Relaxed structures from a DFT study of these cases:
- tetrakis(dimethylamido)hafnium adsorbed on amorphous Si2N2O with 1.7 NH2, 3.4 OH and 3.4 NH per nm²
- the reaction Hf(NMe2)4 → HfC8H24N4(H)* (in which the surface's O-H bond parts, with what it took from the surface in brackets; Hf(NMe2)4 = tetrakis(dimethylamido)hafnium) on amorphous Si2N2O with 1.7 NH2, 3.4 OH and 3.4 NH per nm²
- the reaction O-H* + Hf(NMe2)4 → O-Hf(NMe2)3* + HNMe2 (with further changes of bonds; Hf(NMe2)4 = tetrakis(dimethylamido)hafnium) on amorphous Si2N2O with 1.7 NH2, 3.4 OH and 3.4 NH per nm²
- the reaction N-H* + Hf(NMe2)4 → N-Hf(NMe2)3* + HNMe2 (Hf(NMe2)4 = tetrakis(dimethylamido)hafnium) on amorphous Si2N2O with 1.7 NH2, 3.4 OH and 3.4 NH per nm²

They can include metastable forms and reference structures, such as a clean host or a free molecule. Learned potentials proposed many of the starting structures, and made any amorphous part.

A slab (C6H41HfN41O18Si35), relaxed in r2SCAN+rVV10 with the first 43 atoms held:
142
Lattice="10.922 0 0 0.0679 10.7905 0 0 0 35" pbc="T T F"
H 0.708 9.594 6
H 10.115 7.177 6.79
N 0.896 10.101 6.853
H 7.608 5.787 6.981
H 4.85 7.588 7.139
H 3.106 3.447 7.18
H 0.412 4.178 7.15
H 6.426 8.573 7.28
H 3.903 5.499 7.486
H 7.761 3.693 7.649
O 9.733 1.228 7.785
H 4.053 0.94 7.923
N 7.094 8.241 7.956
Si 10.594 10.637 7.956
N 2.712 3.195 8.079
Si 4.576 6.609 8.206
Si 7.427 6.565 8.23
Si 10.137 7.73 8.165
N 9.49 9.339 8.226
N 7.232 0.273 8.261
Si 1.631 9.395 8.302
H 3.095 9.39 8.338
N 7.762 3.068 8.436
Si 1.142 3.917 8.402
H 6.286 0.528 8.525
Si 8.35 1.5 8.583
N 0.922 7.84 8.628
Si 3.59 1.934 8.909
Si 7.85 9.495 8.861
N 6.018 6.035 9.082
N 8.939 6.819 9.06
N 0.775 10.541 9.269
N 3.588 7.161 9.469
O 0.424 2.97 9.571
N 1.164 5.246 9.554
Si 1.85 6.815 9.665
O 4.874 2.335 9.835
O 2.588 1.441 10.069
Si 8.107 3.356 10.133
N 8.503 1.684 10.304
N 9.365 4.446 10.44
Si 9.002 6.091 10.548
Si 0.161 4.258 10.594
Si 1.464 0.432 10.602
N 7.653 9.659 10.604
Si 6.173 5.472 10.738
N 6.685 3.827 10.955
Si 7.762 0.535 11.249
Si 3.835 7.164 11.19
Si 5.568 2.567 11.287
O 10.337 6.602 11.298
N 2.104 7.247 11.35
O 2.454 10.03 11.269
N 7.535 6.303 11.402
O 4.791 5.875 11.493
N 0.427 1.032 11.869
N 6.265 1.11 11.962
Si 1.811 8.772 12.065
N 0.139 9.098 12.056
O 4.383 8.357 12.154
O 4.581 3.325 12.308
N 0.416 4.019 12.321
Si 7.947 9.206 12.31
N 8.794 10.729 12.53
Si 10.412 7.641 12.553
Si 10.461 10.598 12.654
Si 0.82 2.409 12.838
N 8.819 7.924 12.983
Si 7.982 6.406 13.078
N 2.425 2.231 13.332
Si 5.912 0.182 13.438
N 6.608 9.348 13.38
Si 3.661 3.367 13.603
Si 10.749 5.095 13.709
N 0.37 6.755 13.708
N 2.314 8.685 13.722
Si 3.994 8.98 13.667
N 8.998 5.199 13.812
N 4.295 10.697 13.751
O 3.211 4.828 14.113
O 10.885 2.126 14.233
N 6.836 6.456 14.275
O 10.719 10.443 14.282
Si 3.197 1.11 14.415
O 6.552 3.797 14.589
O 6.581 1.049 14.691
Si 6.453 8.083 14.672
Si 1.378 7.685 14.776
N 4.292 2.405 14.924
H 9.14 2.964 14.928
N 4.788 8.259 14.988
N 0.648 4.549 15.131
Si 7.726 4.876 15.094
Si 0.268 0.857 15.231
Si 5.96 2.45 15.249
H 0.537 3.562 15.31
H 4.276 7.486 15.406
N 1.962 0.664 15.521
Si 2.27 5.029 15.461
H 10.855 9.162 15.456
N 8.81 3.435 15.773
N 2.341 6.689 15.793
H 8.311 8.565 15.783
O 0.494 8.5 15.891
O 7.363 8.606 15.944
H 9.67 3.871 16.114
H 2.232 10.715 16.186
H 3.355 3.391 16.421
H 5.302 5.595 16.355
O 10.298 0.977 16.548
O 2.829 4.155 16.716
N 7.348 5.342 16.756
H 2.208 6.927 16.769
N 6.436 2.549 16.944
C 6.049 5.904 17.088
H 6.059 6.999 17.145
H 6.614 3.55 17.155
Hf 8.602 1.747 17.294
H 9.372 5.498 17.344
H 5.569 0.128 17.404
H 5.792 2.154 17.618
C 8.379 5.814 17.666
H 8.387 6.911 17.72
H 6.286 9.389 17.938
H 0.057 3.412 17.951
N 7.552 0.213 18.101
H 5.725 5.532 18.071
C 6.284 10.461 18.156
H 8.607 9.162 18.466
H 8.217 5.426 18.681
H 9.565 10.6 18.837
N 9.242 2.708 18.938
C 10.53 3.382 18.948
C 8.549 10.183 18.866
H 5.827 10.604 19.149
H 10.439 4.418 19.303
H 0.321 2.865 19.606
H 8.259 10.122 19.925
H 7.726 2.087 20.246
C 8.665 2.643 20.265
H 8.461 3.649 20.658
H 9.342 2.148 20.975

A slab (C6H41HfN41O18Si35), relaxed in r2SCAN+rVV10 with the first 43 atoms held:
142
Lattice="10.922 0 0 0.0679 10.7905 0 0 0 35" pbc="T T F"
H 0.708 9.594 6
H 10.115 7.177 6.79
N 0.896 10.101 6.853
H 7.608 5.787 6.981
H 4.85 7.588 7.139
H 3.106 3.447 7.18
H 0.412 4.178 7.15
H 6.426 8.573 7.28
H 3.903 5.499 7.486
H 7.761 3.693 7.649
O 9.733 1.228 7.785
H 4.053 0.94 7.923
N 7.094 8.241 7.956
Si 10.594 10.637 7.956
N 2.712 3.195 8.079
Si 4.576 6.609 8.206
Si 7.427 6.565 8.23
Si 10.137 7.73 8.165
N 9.49 9.339 8.226
N 7.232 0.273 8.261
Si 1.631 9.395 8.302
H 3.095 9.39 8.338
N 7.762 3.068 8.436
Si 1.142 3.917 8.402
H 6.286 0.528 8.525
Si 8.35 1.5 8.583
N 0.922 7.84 8.628
Si 3.59 1.934 8.909
Si 7.85 9.495 8.861
N 6.018 6.035 9.082
N 8.939 6.819 9.06
N 0.775 10.541 9.269
N 3.588 7.161 9.469
O 0.424 2.97 9.571
N 1.164 5.246 9.554
Si 1.85 6.815 9.665
O 4.874 2.335 9.835
O 2.588 1.441 10.069
Si 8.107 3.356 10.133
N 8.503 1.684 10.304
N 9.365 4.446 10.44
Si 9.002 6.091 10.548
Si 0.161 4.258 10.594
Si 1.465 0.432 10.6
N 7.647 9.663 10.606
Si 6.174 5.472 10.738
N 6.685 3.826 10.955
Si 7.761 0.537 11.247
Si 3.837 7.164 11.19
Si 5.566 2.57 11.285
O 10.343 6.588 11.299
O 2.459 10.032 11.27
N 7.534 6.299 11.406
N 2.108 7.245 11.351
O 4.792 5.874 11.494
N 0.422 1.032 11.857
N 6.265 1.116 11.966
N 0.14 9.093 12.024
Si 1.812 8.773 12.061
O 4.391 8.356 12.153
O 4.573 3.324 12.302
N 0.412 4.016 12.324
Si 7.95 9.213 12.314
Si 10.413 7.643 12.543
N 8.796 10.735 12.528
Si 10.464 10.589 12.635
Si 0.81 2.402 12.836
N 8.82 7.926 12.959
Si 7.984 6.416 13.083
N 2.417 2.223 13.323
Si 5.91 0.19 13.436
N 6.619 9.364 13.399
Si 3.645 3.366 13.591
Si 10.745 5.099 13.709
N 0.36 6.766 13.715
N 2.315 8.686 13.719
Si 3.999 8.976 13.666
N 8.995 5.196 13.807
N 4.297 10.697 13.751
O 3.196 4.827 14.097
O 10.889 2.102 14.237
O 10.741 10.405 14.248
N 6.856 6.471 14.301
Si 3.188 1.105 14.406
O 6.524 3.819 14.579
O 6.575 1.064 14.699
Si 6.479 8.101 14.695
Si 1.373 7.695 14.779
N 4.275 2.407 14.915
H 9.108 2.926 14.856
N 4.798 8.263 14.984
N 0.642 4.548 15.13
Si 7.724 4.876 15.08
Si 0.27 0.806 15.208
Si 5.936 2.473 15.24
H 0.537 3.557 15.3
H 4.291 7.49 15.407
N 1.963 0.641 15.516
Si 2.265 5.033 15.452
H 10.688 8.983 15.602
N 8.781 3.369 15.717
N 2.35 6.693 15.782
O 0.527 8.493 15.937
O 7.472 8.542 15.922
H 9.647 3.775 16.079
H 2.231 10.654 16.137
H 7.49 9.466 16.228
H 3.35 3.392 16.4
H 5.341 5.608 16.427
O 10.273 0.914 16.514
O 2.834 4.159 16.704
N 7.394 5.303 16.764
H 2.201 6.92 16.758
N 6.405 2.562 16.936
H 5.428 0.08 17.101
H 6.643 3.555 17.144
C 6.123 5.914 17.124
H 6.167 7.009 17.148
Hf 8.529 1.637 17.163
H 9.431 5.349 17.33
H 5.736 2.204 17.606
C 8.471 5.779 17.62
H 8.573 6.869 17.561
N 7.421 0.012 17.779
H 5.935 9.378 17.902
C 6.088 10.464 17.925
H 0.019 3.143 18.12
H 5.826 5.577 18.127
H 8.263 8.932 18.414
H 9.373 10.286 18.604
H 8.283 5.501 18.666
C 8.317 9.996 18.675
H 5.602 0.04 18.878
N 9.074 2.512 18.879
C 10.38 3.122 19.058
H 10.291 4.155 19.419
H 8.011 10.111 19.724
H 0.061 2.563 19.787
H 7.351 1.981 19.958
C 8.31 2.484 20.109
H 8.106 3.501 20.473
H 8.847 1.951 20.906

A slab (H24N38O18Si35), relaxed in r2SCAN+rVV10 with the first 43 atoms held:
115
Lattice="10.922 0 0 0.0679 10.7905 0 0 0 35" pbc="T T F"
H 0.708 9.594 6
H 10.115 7.177 6.79
N 0.896 10.101 6.853
H 7.608 5.787 6.981
H 4.85 7.588 7.139
H 3.106 3.447 7.18
H 0.412 4.178 7.15
H 6.426 8.573 7.28
H 3.903 5.499 7.486
H 7.761 3.693 7.649
O 9.733 1.228 7.785
H 4.053 0.94 7.923
N 7.094 8.241 7.956
Si 10.594 10.637 7.956
N 2.712 3.195 8.079
Si 4.576 6.609 8.206
Si 7.427 6.565 8.23
Si 10.137 7.73 8.165
N 9.49 9.339 8.226
N 7.232 0.273 8.261
Si 1.631 9.395 8.302
H 3.095 9.39 8.338
N 7.762 3.068 8.436
Si 1.142 3.917 8.402
H 6.286 0.528 8.525
Si 8.35 1.5 8.583
N 0.922 7.84 8.628
Si 3.59 1.934 8.909
Si 7.85 9.495 8.861
N 6.018 6.035 9.082
N 8.939 6.819 9.06
N 0.775 10.541 9.269
N 3.588 7.161 9.469
O 0.424 2.97 9.571
N 1.164 5.246 9.554
Si 1.85 6.815 9.665
O 4.874 2.335 9.835
O 2.588 1.441 10.069
Si 8.107 3.356 10.133
N 8.503 1.684 10.304
N 9.365 4.446 10.44
Si 9.002 6.091 10.548
Si 0.161 4.258 10.594
Si 1.458 0.439 10.61
N 7.65 9.661 10.608
Si 6.164 5.467 10.729
N 6.688 3.83 10.952
Si 3.832 7.169 11.187
Si 7.766 0.539 11.255
Si 5.568 2.57 11.287
O 10.336 6.606 11.293
N 2.102 7.252 11.348
O 2.451 10.032 11.27
N 7.523 6.311 11.392
O 4.795 5.885 11.496
N 0.433 1.037 11.892
N 6.27 1.116 11.971
O 4.39 8.362 12.143
Si 1.808 8.777 12.068
N 0.137 9.106 12.074
O 4.59 3.366 12.285
N 0.411 4.017 12.326
Si 7.958 9.209 12.311
N 8.797 10.726 12.532
Si 10.424 7.64 12.554
Si 10.463 10.608 12.681
Si 0.829 2.418 12.873
Si 8.004 6.417 13.037
N 8.825 7.919 12.971
N 2.45 2.235 13.325
Si 5.918 0.177 13.44
N 6.626 9.336 13.397
Si 3.683 3.374 13.594
Si 10.731 5.075 13.717
N 0.357 6.744 13.712
N 2.313 8.669 13.72
Si 3.989 8.97 13.657
N 4.306 10.679 13.731
N 8.973 5.158 13.764
O 3.186 4.819 14.105
O 10.917 2.132 14.279
N 6.868 6.467 14.296
O 10.704 10.454 14.312
Si 3.251 1.124 14.393
O 6.588 0.971 14.719
Si 6.454 8.114 14.698
O 6.771 3.703 14.783
Si 1.38 7.664 14.78
N 4.376 2.413 14.863
Si 7.669 5.052 14.98
N 4.783 8.224 14.961
N 0.609 4.563 15.146
Si 0.341 0.847 15.222
Si 6.03 2.368 15.357
H 4.265 7.47 15.407
N 2.032 0.631 15.491
H 0.318 3.685 15.541
Si 2.245 4.998 15.459
H 10.781 9.066 15.561
N 2.357 6.664 15.784
O 0.541 8.484 15.922
O 7.416 8.517 15.962
H 7.6 9.458 16.046
H 2.288 10.596 16.053
H 3.387 3.382 16.416
O 10.452 0.897 16.625
N 8.039 5.195 16.62
O 2.802 4.104 16.7
H 2.199 6.896 16.758
H 8.554 6.001 16.941
N 6.336 2.312 17.03
H 8.259 4.364 17.148
H 0.02 1.142 17.411
H 6.209 1.453 17.541
H 6.107 3.111 17.601

A slab (C6H41HfN41O18Si35), relaxed in r2SCAN+rVV10 with the first 43 atoms held:
142
Lattice="10.922 0 0 0.0679 10.7905 0 0 0 35" pbc="T T F"
H 0.708 9.594 6
H 10.115 7.177 6.79
N 0.896 10.101 6.853
H 7.608 5.787 6.981
H 4.85 7.588 7.139
H 3.106 3.447 7.18
H 0.412 4.178 7.15
H 6.426 8.573 7.28
H 3.903 5.499 7.486
H 7.761 3.693 7.649
O 9.733 1.228 7.785
H 4.053 0.94 7.923
N 7.094 8.241 7.956
Si 10.594 10.637 7.956
N 2.712 3.195 8.079
Si 4.576 6.609 8.206
Si 7.427 6.565 8.23
Si 10.137 7.73 8.165
N 9.49 9.339 8.226
N 7.232 0.273 8.261
Si 1.631 9.395 8.302
H 3.095 9.39 8.338
N 7.762 3.068 8.436
Si 1.142 3.917 8.402
H 6.286 0.528 8.525
Si 8.35 1.5 8.583
N 0.922 7.84 8.628
Si 3.59 1.934 8.909
Si 7.85 9.495 8.861
N 6.018 6.035 9.082
N 8.939 6.819 9.06
N 0.775 10.541 9.269
N 3.588 7.161 9.469
O 0.424 2.97 9.571
N 1.164 5.246 9.554
Si 1.85 6.815 9.665
O 4.874 2.335 9.835
O 2.588 1.441 10.069
Si 8.107 3.356 10.133
N 8.503 1.684 10.304
N 9.365 4.446 10.44
Si 9.002 6.091 10.548
Si 0.161 4.258 10.594
Si 1.455 0.444 10.608
N 7.657 9.662 10.611
Si 6.166 5.468 10.732
N 6.687 3.829 10.952
Si 3.835 7.173 11.182
Si 7.771 0.541 11.262
Si 5.565 2.571 11.292
O 10.339 6.616 11.278
N 2.103 7.254 11.345
O 2.453 10.035 11.258
N 7.526 6.309 11.398
O 4.797 5.89 11.499
N 0.438 1.037 11.9
N 6.273 1.116 11.978
Si 1.807 8.783 12.05
O 4.399 8.379 12.116
N 0.137 9.112 12.074
O 4.592 3.366 12.296
N 0.419 4.016 12.324
Si 7.963 9.208 12.313
Si 10.424 7.642 12.541
N 8.802 10.726 12.542
Si 10.469 10.612 12.696
Si 0.839 2.42 12.877
Si 8.016 6.41 13.043
N 8.829 7.917 12.973
N 2.458 2.238 13.33
Si 5.925 0.177 13.449
N 6.631 9.331 13.402
Si 3.687 3.383 13.612
Si 3.995 8.974 13.634
Si 10.749 5.065 13.721
N 0.356 6.738 13.689
N 2.32 8.676 13.695
N 4.314 10.677 13.744
N 8.989 5.151 13.766
O 3.218 4.832 14.137
O 10.912 2.14 14.278
N 6.891 6.455 14.312
O 10.723 10.457 14.332
Si 3.252 1.125 14.408
O 6.599 0.966 14.73
O 6.758 3.694 14.742
Si 1.428 7.614 14.717
Si 6.45 8.096 14.69
N 4.379 2.409 14.875
N 4.771 8.168 14.912
Si 7.686 5.019 14.973
N 0.641 4.584 15.15
Si 0.361 0.87 15.232
H 4.255 7.379 15.297
Si 6.032 2.367 15.353
N 2.039 0.649 15.507
Si 2.273 5.062 15.498
H 0.357 3.715 15.572
H 10.913 9.167 15.567
N 2.326 6.713 15.831
O 0.582 8.465 15.888
O 7.35 8.538 15.989
H 7.563 9.476 16.029
H 2.318 10.695 16.191
H 3.362 3.369 16.376
O 10.473 0.896 16.641
N 8.067 5.057 16.612
O 2.831 4.115 16.705
N 6.351 2.333 17.03
H 8.682 5.751 17.004
H 8.082 4.184 17.119
H 4.732 9.36 17.074
H 9.67 7.564 17.279
H 4.247 0.262 17.363
H 0.073 1.087 17.423
H 6.294 1.449 17.512
H 5.969 3.068 17.608
H 4.786 7.232 17.715
Hf 1.957 7.775 17.68
C 4.21 10.027 17.76
N 2.807 9.67 17.878
H 4.762 5.491 18.011
H 2.147 0.864 18.328
C 9.765 7.679 18.358
C 4.514 6.469 18.452
H 9.209 8.588 18.635
N 0.231 7.77 18.744
H 4.723 10.008 18.734
C 2.132 10.633 18.737
N 3.109 6.545 18.806
H 1.073 10.382 18.844
H 9.258 6.838 18.858
H 5.165 6.624 19.325
H 2.977 4.518 19.354
H 2.57 10.665 19.746
C 2.753 5.516 19.755
H 1.686 5.553 19.98
C 0.374 7.987 20.172
H 1.429 8.074 20.453
H 10.787 8.909 20.492
H 3.307 5.629 20.7
H 10.869 7.158 20.756

A slab (H24N38O18Si35), relaxed in r2SCAN+rVV10 with the first 43 atoms held:
115
Lattice="10.922 0 0 0.0679 10.7905 0 0 0 35" pbc="T T F"
H 0.708 9.594 6
H 10.115 7.177 6.79
N 0.896 10.101 6.853
H 7.608 5.787 6.981
H 4.85 7.588 7.139
H 3.106 3.447 7.18
H 0.412 4.178 7.15
H 6.426 8.573 7.28
H 3.903 5.499 7.486
H 7.761 3.693 7.649
O 9.733 1.228 7.785
H 4.053 0.94 7.923
N 7.094 8.241 7.956
Si 10.594 10.637 7.956
N 2.712 3.195 8.079
Si 4.576 6.609 8.206
Si 7.427 6.565 8.23
Si 10.137 7.73 8.165
N 9.49 9.339 8.226
N 7.232 0.273 8.261
Si 1.631 9.395 8.302
H 3.095 9.39 8.338
N 7.762 3.068 8.436
Si 1.142 3.917 8.402
H 6.286 0.528 8.525
Si 8.35 1.5 8.583
N 0.922 7.84 8.628
Si 3.59 1.934 8.909
Si 7.85 9.495 8.861
N 6.018 6.035 9.082
N 8.939 6.819 9.06
N 0.775 10.541 9.269
N 3.588 7.161 9.469
O 0.424 2.97 9.571
N 1.164 5.246 9.554
Si 1.85 6.815 9.665
O 4.874 2.335 9.835
O 2.588 1.441 10.069
Si 8.107 3.356 10.133
N 8.503 1.684 10.304
N 9.365 4.446 10.44
Si 9.002 6.091 10.548
Si 0.161 4.258 10.594
Si 1.458 0.439 10.608
N 7.654 9.66 10.61
Si 6.164 5.467 10.729
N 6.687 3.829 10.953
Si 3.831 7.171 11.188
Si 7.767 0.538 11.257
Si 5.567 2.569 11.288
O 10.335 6.608 11.292
N 2.1 7.253 11.347
O 2.449 10.032 11.269
N 7.524 6.309 11.392
O 4.796 5.888 11.498
N 0.433 1.04 11.888
N 6.268 1.114 11.974
O 4.386 8.366 12.143
Si 1.804 8.778 12.067
N 0.134 9.108 12.076
O 4.591 3.364 12.29
N 0.418 4.022 12.322
Si 7.958 9.207 12.316
N 8.796 10.727 12.538
Si 10.424 7.639 12.555
Si 10.465 10.613 12.683
Si 0.83 2.422 12.866
Si 8.008 6.411 13.036
N 8.824 7.916 12.974
N 2.449 2.236 13.331
Si 5.913 0.173 13.443
N 6.623 9.33 13.401
Si 3.684 3.374 13.6
Si 10.742 5.073 13.72
N 0.362 6.742 13.708
N 2.306 8.675 13.719
Si 3.979 8.973 13.657
N 4.3 10.681 13.74
N 8.981 5.155 13.767
O 3.197 4.823 14.109
O 10.898 2.148 14.26
N 6.866 6.455 14.29
O 10.716 10.47 14.313
Si 3.244 1.127 14.406
O 6.587 0.963 14.723
Si 6.44 8.096 14.692
O 6.811 3.685 14.803
Si 1.374 7.67 14.781
N 4.38 2.412 14.869
Si 7.681 5.054 14.984
N 4.773 8.22 14.956
N 0.627 4.563 15.145
Si 0.333 0.881 15.226
Si 6.034 2.364 15.359
H 4.245 7.477 15.411
N 2.017 0.668 15.511
Si 2.259 5.011 15.465
H 10.783 9.084 15.529
H 0.338 3.697 15.568
N 2.358 6.679 15.783
O 0.516 8.484 15.909
O 7.39 8.466 15.977
H 7.407 9.399 16.209
H 2.278 10.709 16.167
H 3.374 3.391 16.456
H 9.552 1.052 16.65
N 8.041 5.242 16.625
O 10.512 0.995 16.661
O 2.828 4.148 16.718
H 2.207 6.911 16.759
H 8.466 6.114 16.911
N 6.362 2.301 17.034
H 8.408 4.465 17.154
H 6.002 1.531 17.578
H 6.27 3.161 17.556

A slab (C8H48HfN42O18Si35), relaxed in r2SCAN+rVV10 with the first 43 atoms held:
152
Lattice="10.922 0 0 0.0679 10.7905 0 0 0 35" pbc="T T F"
H 0.708 9.594 6
H 10.115 7.177 6.79
N 0.896 10.101 6.853
H 7.608 5.787 6.981
H 4.85 7.588 7.139
H 3.106 3.447 7.18
H 0.412 4.178 7.15
H 6.426 8.573 7.28
H 3.903 5.499 7.486
H 7.761 3.693 7.649
O 9.733 1.228 7.785
H 4.053 0.94 7.923
N 7.094 8.241 7.956
Si 10.594 10.637 7.956
N 2.712 3.195 8.079
Si 4.576 6.609 8.206
Si 7.427 6.565 8.23
Si 10.137 7.73 8.165
N 9.49 9.339 8.226
N 7.232 0.273 8.261
Si 1.631 9.395 8.302
H 3.095 9.39 8.338
N 7.762 3.068 8.436
Si 1.142 3.917 8.402
H 6.286 0.528 8.525
Si 8.35 1.5 8.583
N 0.922 7.84 8.628
Si 3.59 1.934 8.909
Si 7.85 9.495 8.861
N 6.018 6.035 9.082
N 8.939 6.819 9.06
N 0.775 10.541 9.269
N 3.588 7.161 9.469
O 0.424 2.97 9.571
N 1.164 5.246 9.554
Si 1.85 6.815 9.665
O 4.874 2.335 9.835
O 2.588 1.441 10.069
Si 8.107 3.356 10.133
N 8.503 1.684 10.304
N 9.365 4.446 10.44
Si 9.002 6.091 10.548
Si 0.161 4.258 10.594
Si 1.455 0.439 10.606
N 7.661 9.659 10.602
Si 6.176 5.478 10.743
N 6.691 3.833 10.951
Si 3.834 7.17 11.185
Si 7.775 0.535 11.253
Si 5.577 2.572 11.274
O 10.338 6.6 11.3
N 2.103 7.25 11.347
O 2.448 10.036 11.27
N 7.538 6.298 11.433
O 4.798 5.888 11.499
N 0.408 1.027 11.868
N 6.276 1.121 11.955
O 4.389 8.371 12.13
Si 1.804 8.777 12.061
N 0.135 9.099 12.07
O 4.589 3.355 12.271
N 0.408 4.016 12.322
Si 7.964 9.201 12.298
N 8.796 10.723 12.536
Si 10.42 7.636 12.559
Si 10.465 10.599 12.691
Si 0.793 2.398 12.846
N 8.827 7.922 12.986
Si 8 6.407 13.114
N 2.421 2.228 13.264
Si 5.919 0.193 13.419
N 6.619 9.357 13.361
Si 3.636 3.376 13.538
Si 3.992 8.982 13.644
Si 10.766 5.076 13.713
N 0.374 6.744 13.716
N 2.318 8.68 13.711
N 4.311 10.692 13.72
N 9.011 5.18 13.838
O 3.191 4.839 14.049
O 10.887 2.128 14.25
Si 3.199 1.111 14.349
O 10.718 10.453 14.311
N 6.922 6.496 14.39
O 6.577 1.068 14.683
Si 6.455 8.137 14.67
N 4.288 2.422 14.839
O 6.566 3.844 14.757
Si 1.388 7.684 14.773
N 4.78 8.226 14.945
N 0.672 4.532 15.135
Si 7.798 4.894 15.146
Si 0.282 0.867 15.291
Si 5.927 2.448 15.251
H 0.566 3.536 15.292
H 4.277 7.428 15.323
H 8.912 2.687 15.417
Si 2.297 5.027 15.428
N 2.006 0.655 15.456
H 10.884 9.166 15.531
H 7.974 9.448 15.593
N 2.367 6.68 15.775
O 0.535 8.483 15.914
O 7.303 8.834 15.912
N 8.808 3.525 15.988
H 9.773 3.843 16.101
H 2.288 10.726 16.137
H 3.335 3.333 16.301
H 8.656 7.296 16.607
O 10.493 0.973 16.666
O 2.944 4.156 16.653
H 5.491 5.58 16.844
H 2.251 6.925 16.75
N 7.605 5.463 16.906
H 7.519 0.298 16.987
N 6.13 2.483 17.007
H 9.697 5.91 16.997
H 6.298 7.155 16.958
C 8.739 6.39 17.205
C 6.338 6.116 17.278
H 5.98 1.573 17.435
H 5.389 3.071 17.385
H 9.503 1.234 17.671
H 0.159 2.948 17.83
C 7.836 0.18 18.02
Hf 8.07 3.474 18.119
H 0.712 4.609 18.139
H 8.455 10.027 18.083
H 8.716 6.67 18.261
N 8.7 1.303 18.419
H 6.243 6.115 18.366
C 0.186 3.749 18.575
H 6.959 0.104 18.672
H 4.817 4.324 18.697
N 9.774 4.118 19.023
H 0.801 3.391 19.415
H 9.917 0.051 19.608
N 6.653 3.744 19.593
C 9.334 0.972 19.709
C 5.235 4.026 19.659
H 10.436 5.969 19.783
H 9.996 1.778 20.02
H 4.667 3.154 20.019
C 9.855 5.088 20.094
H 5.024 4.849 20.358
H 8.864 5.433 20.395
H 8.574 0.821 20.479
H 8.196 3.182 20.933
C 7.131 3.425 20.934
H 10.356 4.67 20.982
H 6.593 2.561 21.352
H 6.984 4.267 21.626
